Relaxed point defects in In3AsTe3 (Cm)

Each is one defect in a periodic cell, named by the atoms that it adds and removes. Nearby atoms may have rearranged, and its site needn't be the most stable one. Unless it was free, the lattice is the bulk crystal's, which may come from another functional.

Te in place of one In atom (As8In23Te25, charge +1), loosely relaxed in r2SCAN+rVV10:
56
Lattice="1.2161 8.6856 -7.4757 1.2161 -8.6856 -7.4757 -14.467 0 0.0684" pbc="T T T"
Te 0.768 0.023 -12.513
Te -6.363 -2.152 -12.448
Te -6.307 2.183 -12.417
In 1.674 -2.118 -11.075
Te -9.951 -2.015 -11.077
In -5.425 -4.386 -10.997
In 1.742 2.045 -10.969
Te -2.624 -4.478 -10.934
In -5.361 -0.009 -10.888
Te -2.567 -0.042 -10.925
Te -2.56 4.248 -10.874
In -5.354 4.321 -10.89
Te -9.928 2.248 -10.613
In -9.287 -4.28 -9.538
In -2.234 -2.263 -9.177
In -2.383 6.507 -9.178
In -2.248 -6.687 -9.125
In -9.393 -0.072 -9.081
In -2.08 2.082 -9.057
In -9.406 4.545 -9.061
As 0.257 6.39 -9.007
As 0.497 -6.762 -8.879
As 0.391 -2.339 -8.795
As -6.78 -4.332 -8.746
As -6.785 0.007 -8.677
As -6.787 4.385 -8.673
As 0.574 2.102 -8.624
In 1.122 -4.55 -7.542
In 1.203 -0.201 -7.464
In 1.158 4.422 -7.485
In -6.082 -6.554 -7.431
In -5.993 -2.153 -7.385
In -5.998 2.196 -7.396
In -6.05 6.578 -7.394
Te -10.548 -4.345 -6.958
Te -10.783 5.448 -6.833
Te -10.361 -7.229 -6.716
Te -3.449 -6.607 -6.693
Te -3.368 -2.303 -6.704
Te -10.631 -0.868 -6.729
Te -3.379 2.101 -6.668
Te -3.424 6.511 -6.676
Te -0.34 -4.513 -5.15
Te -0.439 -0.069 -5.154
Te -0.472 4.4 -5.161
Te -7.696 2.196 -5.099
Te -7.569 -2.251 -4.999
Te -11.162 2.239 -3.769
In 0.513 -2.275 -3.69
In 0.488 2.186 -3.732
Te -11.142 -2.082 -3.496
Te -4.026 -0.06 -3.531
In -6.836 0.018 -3.489
In -10.883 0.226 -1.756
As -8.21 0.004 -1.249
Te -13.862 -0.278 -0.499

Te in place of one In atom (As8In23Te25, charge -1), relaxed in r2SCAN+rVV10:
56
Lattice="1.2161 8.6856 -7.4757 1.2161 -8.6856 -7.4757 -14.467 0 0.0684" pbc="T T T"
In 2.408 0 -14.935
Te -9.428 0.025 -14.133
Te 0.793 -0.001 -12.59
Te -6.377 -2.153 -12.495
Te -6.377 2.14 -12.494
Te -9.937 -2.433 -11.28
Te -9.941 2.413 -11.235
In 1.773 -2.182 -11.07
In 1.761 2.185 -11.072
In -5.514 -4.36 -10.973
In -5.516 4.353 -10.976
Te -2.699 -4.353 -10.946
Te -2.662 -0.005 -10.941
Te -2.7 4.342 -10.947
In -5.474 -0.005 -10.832
Te -10.388 -0.014 -9.364
In -9.424 -4.27 -9.203
In -2.206 -2.176 -9.159
In -2.208 2.171 -9.16
In -9.418 4.271 -9.18
In -2.211 6.499 -9.15
In -2.217 -6.509 -9.149
As 0.42 -6.503 -8.754
As 0.42 -2.184 -8.808
As -7.046 -0.004 -8.759
As 0.416 2.179 -8.806
As 0.428 6.495 -8.751
As -6.811 -4.293 -8.696
As -6.803 4.283 -8.692
In -5.959 -2.02 -7.49
In -5.953 2.008 -7.486
In -6.048 -6.488 -7.419
In 1.195 -4.322 -7.445
In 1.085 -0.001 -7.444
In 1.191 4.318 -7.437
In -6.042 6.48 -7.417
Te -10.615 -4.085 -6.754
Te -3.413 -6.534 -6.708
Te -3.352 -2.25 -6.697
Te -3.35 2.283 -6.698
Te -10.616 4.104 -6.732
Te -3.406 6.563 -6.71
Te -10.736 0.039 -6.64
Te -0.473 -4.299 -5.129
Te -7.585 -2.161 -5.072
Te -7.579 2.15 -5.07
Te -0.477 4.297 -5.124
Te -0.489 -0.007 -5.031
In 0.524 -2.182 -3.556
In 0.519 2.177 -3.558
In -6.714 -0.006 -3.485
Te -3.899 -0.007 -3.459
Te -11.134 -2.157 -3.416
Te -11.141 2.142 -3.415
In -10.668 -0.003 -1.633
As -8.049 -0.007 -1.224

Te in place of one In atom (As8In23Te25, charge -3), loosely relaxed in r2SCAN+rVV10:
56
Lattice="1.2161 8.6856 -7.4757 1.2161 -8.6856 -7.4757 -14.467 0 0.0684" pbc="T T T"
Te -8.451 -0.57 -13.864
Te 0.721 0.027 -12.576
Te -6.562 2.025 -12.6
Te -6.27 -2.336 -12.49
In 1.659 -2.058 -11.061
In 1.619 2.131 -11.055
In -5.52 4.201 -11.12
Te -9.969 -2.194 -10.972
In -5.474 -0.051 -11.002
Te -2.672 -0.015 -11.043
Te -10.011 2.158 -10.985
Te -2.724 4.338 -11.016
In -5.364 -4.455 -10.917
Te -2.594 -4.422 -10.921
In -2.192 -6.604 -9.151
In -9.458 -4.338 -9.18
In -2.179 -2.167 -9.213
In -9.492 -0.002 -9.217
In -2.216 2.179 -9.247
In -9.505 4.341 -9.176
In -2.035 6.408 -9.179
As -6.869 -0.034 -8.767
As -6.873 4.318 -8.831
As 0.425 -6.531 -8.747
As -6.837 -4.419 -8.734
As 0.428 -2.105 -8.737
As 0.383 2.292 -8.742
As 0.49 6.914 -8.559
In 1.141 4.583 -7.559
In -6.086 6.515 -7.568
Te -12.064 -8.061 -7.518
In -6.116 -6.669 -7.484
In 1.173 -4.33 -7.497
In -6.072 -2.217 -7.458
In 1.189 0.11 -7.473
In -6.08 2.173 -7.487
Te -3.5 -6.417 -6.755
Te -3.425 -2.08 -6.789
Te -3.435 2.207 -6.808
Te -3.477 6.6 -6.835
Te -10.623 -4.371 -6.718
Te -10.629 -0.094 -6.742
Te -10.707 4.155 -6.745
Te -0.408 -4.299 -5.09
Te -7.644 -2.2 -5.084
Te -0.358 0.053 -5.082
Te -7.582 2.128 -5.057
Te -0.42 4.432 -5.143
In -6.606 -0.065 -3.525
Te -3.838 -0.051 -3.518
Te -11.155 2.208 -3.531
In 0.481 2.296 -3.55
Te -11.233 -2.16 -3.442
In 0.401 -2.142 -3.411
In -10.934 0.047 -1.64
As -8.158 -0.044 -1.432

Te in place of one In atom (As8In23Te25, charge -2, atomic moments summing to 0.6 μB), loosely relaxed in r2SCAN+rVV10:
56
Lattice="1.2161 8.6856 -7.4757 1.2161 -8.6856 -7.4757 -14.467 0 0.0684" pbc="T T T"
Te -8.625 -0.584 -13.908
Te 0.718 0.054 -12.554
Te -6.317 -2.276 -12.529
Te -6.462 2.111 -12.546
In 1.666 -2.042 -11.065
In -5.433 -4.426 -10.973
Te -9.965 -2.235 -10.971
In -5.458 -0.04 -10.998
Te -2.66 0.037 -11.03
Te -9.984 2.118 -10.966
In 1.648 2.151 -11.043
In -5.445 4.264 -11.049
Te -2.656 -4.359 -10.948
Te -2.651 4.395 -10.947
In -2.291 -6.53 -9.176
In -9.474 -4.391 -9.209
In -2.2 -2.128 -9.216
In -9.474 -0.043 -9.205
In -2.184 2.195 -9.202
In -9.465 4.305 -9.174
In -2.043 6.534 -9.11
As 0.31 -6.427 -8.825
As 0.41 -2.028 -8.756
As -6.853 -0.052 -8.767
As -6.836 4.305 -8.799
As -6.855 -4.422 -8.75
As 0.423 2.346 -8.725
As 0.559 6.935 -8.574
Te -12.209 -8.039 -7.582
In -6.098 -6.642 -7.48
In 1.064 -4.254 -7.533
In -6.054 -2.237 -7.467
In -6.054 2.139 -7.474
In 1.221 4.614 -7.512
In -6.049 6.512 -7.543
In -13.252 0.162 -7.391
Te -10.759 -4.807 -6.81
Te -3.417 -2.065 -6.78
Te -10.636 -0.367 -6.757
Te -3.422 2.239 -6.773
Te -3.449 6.62 -6.756
Te -3.49 -6.398 -6.733
Te -10.658 4.005 -6.743
Te -0.412 4.462 -5.164
Te -0.415 -4.283 -5.071
Te -7.637 -2.241 -5.093
Te -0.366 0.066 -5.094
Te -7.604 2.106 -5.073
In -6.624 -0.078 -3.556
In 0.462 2.313 -3.575
Te -3.845 -0.016 -3.509
Te -11.171 2.131 -3.538
Te -11.199 -2.203 -3.444
In 0.443 -2.117 -3.448
In -10.849 -0.004 -1.645
As -8.102 -0.048 -1.413

Te in place of one As atom (As7In24Te25, charge -1), relaxed in r2SCAN+rVV10:
56
Lattice="1.2161 8.6856 -7.4757 1.2161 -8.6856 -7.4757 -14.467 0 0.0684" pbc="T T T"
In -12.025 -0.005 -14.838
Te -9.391 0.04 -14.161
In -4.141 0 -12.686
Te -6.423 -2.151 -12.598
Te 0.751 -0.01 -12.61
Te -6.413 2.134 -12.59
In -5.475 -4.269 -11.139
In -5.473 4.27 -11.148
In 1.577 -2.163 -10.967
In 1.586 2.144 -10.966
Te -10.066 -2.173 -10.945
Te -10.06 2.163 -10.946
Te -2.675 -4.269 -10.811
Te -2.672 4.275 -10.825
Te -2.286 0.008 -10.455
In -9.509 -4.328 -9.176
In -9.532 -0.004 -9.182
In -9.495 4.323 -9.176
In -2.23 -6.501 -9.076
Te -6.673 -0.009 -9.139
In -2.221 6.503 -9.087
As -6.875 -4.268 -8.91
As -6.86 4.258 -8.912
In -2.246 -2.244 -8.847
In -2.244 2.268 -8.849
As 0.405 -6.504 -8.691
As 0.411 6.494 -8.692
As 0.414 -2.241 -8.61
As 0.416 2.234 -8.612
In -6.198 -6.386 -7.541
In -6.176 6.371 -7.53
In -6.113 -2.214 -7.43
In 1.202 -0.002 -7.431
In -6.108 2.203 -7.431
In -13.097 -4.377 -7.321
In -13.084 4.367 -7.327
Te -3.548 -6.413 -6.689
Te -10.605 0.032 -6.69
Te -3.524 6.444 -6.69
Te -10.467 -4.483 -6.631
Te -10.456 4.558 -6.639
Te -3.565 -2.206 -6.472
Te -3.561 2.232 -6.472
Te -0.396 -4.356 -5.104
Te -7.692 -2.164 -5.053
Te -0.433 -0.012 -5.078
Te -7.689 2.163 -5.052
Te -0.39 4.334 -5.11
Te -11.195 -2.173 -3.475
In 0.463 -2.187 -3.507
In -6.706 0 -3.54
Te -11.197 2.16 -3.469
In 0.46 2.169 -3.507
Te -3.891 0.003 -3.376
In -10.67 -0.01 -1.676
As -8.042 -0.013 -1.274

Te in place of one As atom (As7In24Te25, charge -3), relaxed in r2SCAN+rVV10:
56
Lattice="1.2161 8.6856 -7.4757 1.2161 -8.6856 -7.4757 -14.467 0 0.0684" pbc="T T T"
In 2.394 0.025 -14.918
Te -9.429 0.172 -14.205
Te -6.464 -2.354 -12.727
In -4.4 -0.128 -12.568
Te 0.775 -0.004 -12.579
Te -6.486 2.081 -12.592
In -5.534 -4.358 -11.077
In 1.713 -2.279 -11.04
In 1.671 2.161 -11.024
In -5.55 4.195 -11.046
Te -9.915 -2.103 -10.913
Te -9.994 2.213 -10.909
Te -2.712 4.334 -10.936
Te -2.735 -4.159 -10.712
Te -2.426 0.133 -10.447
Te -6.819 -0.423 -9.379
In -9.5 -4.305 -9.19
In -2.221 6.519 -9.176
In -9.545 0.031 -9.128
In -9.295 4.331 -9.086
In -2.293 -6.454 -9.035
In -2.158 2.412 -8.888
As -6.893 -4.479 -8.836
In -2.268 -2.098 -8.792
As 0.356 -6.468 -8.72
As 0.384 -2.17 -8.692
As 0.477 2.238 -8.702
As -6.713 3.834 -8.733
As 0.415 6.51 -8.723
In -6.075 6.056 -7.552
In -6.194 -6.628 -7.515
In -13.214 -4.311 -7.363
In -6.222 -2.371 -7.428
In 1.181 0.008 -7.443
In -13.11 4.36 -7.351
In -5.595 1.482 -7.302
Te -3.547 6.931 -6.807
Te -10.574 -4.31 -6.683
Te -10.642 0.166 -6.651
Te -3.592 -6.226 -6.644
Te -10.49 4.636 -6.631
Te -3.696 -1.845 -6.477
Te -3.169 2.771 -6.42
Te -0.527 4.322 -5.192
Te -0.416 -4.316 -5.087
Te -0.426 -0.012 -5.073
Te -7.612 2.12 -5.051
Te -7.712 -2.214 -4.997
In 0.531 -2.165 -3.499
In -6.768 -0.012 -3.484
Te -11.219 2.209 -3.501
In 0.423 2.224 -3.544
Te -11.14 -2.183 -3.435
Te -3.937 0.118 -3.398
In -10.66 0.031 -1.704
As -8.071 -0.231 -1.22

As in place of one Te atom (As17In48Te47, charge -1), relaxed in r2SCAN+rVV10:
112
Lattice="0 17.3712 0 15.6831 0 -7.5441 2.4321 8.6856 -14.9515" pbc="T T T"
Te 16.467 8.724 -20.165
Te 16.46 13.065 -20.179
Te 16.457 17.406 -20.193
Te 16.453 21.753 -20.177
In 17.418 6.545 -18.622
In 10.17 8.716 -18.577
In 17.416 10.902 -18.619
In 10.17 13.062 -18.585
In 17.404 15.244 -18.634
In 10.172 17.404 -18.594
In 17.4 19.572 -18.636
In 10.169 21.742 -18.582
Te 12.984 17.384 -18.488
Te 12.976 8.704 -18.432
Te 12.979 13.038 -18.448
Te 12.977 21.729 -18.449
In 13.468 6.534 -16.66
In 13.464 15.235 -16.688
In 13.466 19.552 -16.688
In 6.238 8.703 -16.632
In 13.462 10.886 -16.649
In 6.236 13.055 -16.64
In 6.234 17.391 -16.644
In 6.23 21.726 -16.64
As 16.115 6.556 -16.338
As 8.878 8.72 -16.291
As 16.111 10.89 -16.336
As 8.878 13.055 -16.296
As 16.108 15.236 -16.346
As 8.877 17.403 -16.306
As 16.109 19.581 -16.345
As 8.872 21.752 -16.297
In 9.683 6.552 -14.97
In 9.686 10.893 -14.964
In 9.689 15.233 -14.993
In 9.684 19.581 -14.993
Te 12.308 6.386 -14.206
Te 5.071 8.546 -14.181
Te 12.309 10.672 -14.193
Te 5.066 12.885 -14.192
Te 12.314 15.021 -14.229
Te 5.067 17.239 -14.194
Te 12.309 19.404 -14.232
Te 5.057 21.587 -14.19
Te 15.237 4.381 -12.702
Te 15.23 8.717 -12.707
Te 15.235 13.051 -12.703
Te 8.003 15.225 -12.662
Te 15.238 17.402 -12.698
Te 7.997 19.58 -12.665
Te 8.044 6.598 -12.628
Te 8.038 10.84 -12.624
In 16.173 2.21 -11.14
In 8.962 4.391 -11.121
In 16.166 6.557 -11.124
In 9.233 8.718 -11.081
As 11.834 8.698 -11.069
In 16.166 10.88 -11.127
In 8.967 13.044 -11.12
In 16.173 15.223 -11.141
In 8.95 17.404 -11.116
Te 11.754 4.38 -10.958
Te 11.759 13.015 -10.961
Te 11.752 17.381 -10.951
Te 4.539 6.521 -10.946
Te 4.537 10.872 -10.946
Te 4.53 15.213 -10.947
Te 4.525 19.555 -10.944
In 12.158 6.76 -9.33
In 12.168 10.644 -9.344
In 12.234 2.222 -9.197
In 5.033 4.362 -9.164
In 5.074 8.706 -9.18
In 5.038 13.051 -9.169
In 12.237 15.182 -9.199
In 5.02 17.392 -9.168
As 14.88 2.215 -8.856
As 14.824 6.559 -8.875
As 7.717 8.721 -8.885
As 14.824 10.88 -8.877
As 14.881 15.23 -8.856
As 7.67 4.39 -8.826
As 7.673 13.047 -8.827
As 7.659 17.402 -8.825
In 15.685 13.034 -7.58
In 8.47 2.216 -7.526
In 1.238 4.385 -7.488
In 8.5 6.58 -7.526
In 1.252 8.726 -7.478
In 8.501 10.864 -7.526
In 1.239 13.068 -7.489
In 8.474 15.223 -7.525
In 1.234 17.411 -7.493
Te 11.131 6.381 -6.807
Te 11.136 10.809 -6.803
Te 11.085 2.041 -6.734
Te 3.859 4.207 -6.713
Te 3.885 8.556 -6.734
Te 3.862 12.903 -6.719
Te 11.092 15.099 -6.729
Te 3.854 17.24 -6.714
Te 6.791 2.199 -5.183
Te 6.796 6.544 -5.196
Te 6.796 10.891 -5.197
Te 6.792 15.231 -5.183
Te 3.3 2.182 -3.457
Te 3.298 6.527 -3.471
Te 3.297 10.866 -3.47
Te 3.3 15.209 -3.46
In 0.021 8.723 -0.056
In 0.021 0.042 -0.019
In 0.014 4.414 -0.034
